Relaxed surfaces of AlZr3Ru12C4 (P4/mmm)

Miller indices refer to the conventional cell with roughly a = 8.1 Å, c = 4.0 Å. A slab's termination, or an adsorbate's site, needn't be the most stable one. Unless it was free, the lattice is the bulk crystal's, which may come from another functional.

A (100) slab (1 Al, 4 C, 12 Ru and 3 Zr atoms), relaxed in RPBE with the first 10 atoms held:
20
Lattice="4.091 0 0 0 8.1811 0 0 0 21.1544" pbc="T T F"
Ru 2.045 2.014 6.341
Ru 2.045 6.168 6.341
Zr 0 4.091 6.354
Al 0 0 6.517
Ru 2.045 0 8.277
Ru 0 2.03 8.28
C 2.045 2.039 8.289
Ru 2.045 4.091 8.286
C 2.045 6.142 8.289
Ru 0 6.151 8.28
Zr 0 0 10.442
Ru 2.045 2.038 10.359
Zr 0 4.091 10.436
Ru 2.045 6.143 10.359
Ru 2.045 0 12.292
Ru 0 2.048 12.289
Ru 2.045 4.091 12.286
Ru 0 6.133 12.289
C 2.045 2.046 12.508
C 2.045 6.135 12.508

A (100) slab (1 Al, 4 C, 12 Ru and 3 Zr atoms), relaxed in RPBE with the first 10 atoms held:
20
Lattice="4.091 0 0 0 8.1811 0 0 0 21.1544" pbc="T T F"
C 2.045 2.046 6.181
C 2.045 6.135 6.181
Ru 2.045 0 6.402
Ru 0 2.047 6.406
Ru 2.045 4.091 6.409
Ru 0 6.134 6.406
Zr 0 0 8.314
Ru 2.045 2.036 8.314
Zr 0 4.091 8.314
Ru 2.045 6.145 8.314
Ru 2.045 0 10.346
C 2.045 2.039 10.397
Ru 0 2.062 10.441
Ru 0 6.119 10.441
C 2.045 6.142 10.397
Ru 2.045 4.091 10.526
Al 0 0 12.164
Ru 2.045 1.945 12.35
Ru 2.045 6.236 12.35
Zr 0 4.091 12.381

A (100) slab with N added as an adsorbate (2 Al, 8 C, 1 N, 24 Ru and 6 Zr atoms), relaxed in RPBE with the first 20 atoms held:
41
Lattice="-8.182 0 0 -4.091 -8.1811 0 0 0 21.1544" pbc="T T F"
C -10.227 -6.135 6.181
C -6.136 -6.135 6.181
C -6.136 -2.046 6.181
C -2.045 -2.046 6.181
Ru -8.182 -6.134 6.406
Ru -4.091 -6.134 6.406
Ru -6.136 -4.091 6.409
Ru -2.045 -4.091 6.409
Ru -8.182 -2.047 6.406
Ru -4.091 -2.047 6.406
Ru -6.136 0 6.402
Ru -2.045 0 6.402
Ru -10.227 -6.145 8.314
Ru -6.136 -6.145 8.314
Zr -8.182 -4.091 8.314
Zr -4.091 -4.091 8.314
Ru -6.136 -2.036 8.314
Ru -2.045 -2.036 8.314
Zr -4.091 0 8.314
Zr 0 0 8.314
Ru -10.228 -8.161 10.391
C -10.228 -6.141 10.372
Ru -8.176 -6.137 10.436
C -6.137 -6.138 10.409
Ru -4.098 -6.136 10.436
Ru -2.046 -4.091 10.414
Ru -8.176 -2.045 10.436
C -6.137 -2.043 10.409
Ru -4.098 -2.045 10.436
C -2.046 -2.04 10.372
Ru -2.046 -0.021 10.391
Ru -6.137 -4.091 10.464
Al -4.091 0 12.144
Al -0.001 0 12.144
Ru -10.228 -6.037 12.344
Ru -2.046 -2.144 12.344
Ru -6.136 -6.229 12.36
Ru -6.136 -1.952 12.36
Zr -8.178 -4.091 12.468
Zr -4.096 -4.091 12.466
N -2.046 -4.091 13.236

A (100) slab with N added as an adsorbate (2 Al, 8 C, 1 N, 24 Ru and 6 Zr atoms), relaxed in RPBE with the first 20 atoms held:
41
Lattice="-8.182 0 0 -4.091 -8.1811 0 0 0 21.1544" pbc="T T F"
C -10.227 -6.135 6.181
C -6.136 -6.135 6.181
C -6.136 -2.046 6.181
C -2.045 -2.046 6.181
Ru -8.182 -6.134 6.406
Ru -4.091 -6.134 6.406
Ru -6.136 -4.091 6.409
Ru -2.045 -4.091 6.409
Ru -8.182 -2.047 6.406
Ru -4.091 -2.047 6.406
Ru -6.136 0 6.402
Ru -2.045 0 6.402
Ru -10.227 -6.145 8.314
Ru -6.136 -6.145 8.314
Zr -8.182 -4.091 8.314
Zr -4.091 -4.091 8.314
Ru -6.136 -2.036 8.314
Ru -2.045 -2.036 8.314
Zr -4.091 0 8.314
Zr 0 0 8.314
Ru -8.182 -2.046 10.34
Ru -6.15 -0.004 10.347
Ru -2.032 -0.004 10.347
C -10.224 -6.138 10.405
C -6.14 -6.138 10.404
Ru -4.091 -6.107 10.43
C -6.129 -2.044 10.386
C -2.053 -2.044 10.386
Ru -8.182 -6.131 10.451
Ru -4.091 -2.05 10.516
Ru -6.12 -4.082 10.56
Ru -2.062 -4.082 10.56
Al -8.182 -8.162 12.141
Al -4.091 -8.079 12.202
Ru -10.267 -6.246 12.359
Ru -6.097 -6.246 12.359
Zr -4.091 -4.104 12.412
Ru -6.381 -1.911 12.366
Ru -1.802 -1.91 12.366
Zr -8.182 -4.187 12.454
N -8.182 -1.948 13.147
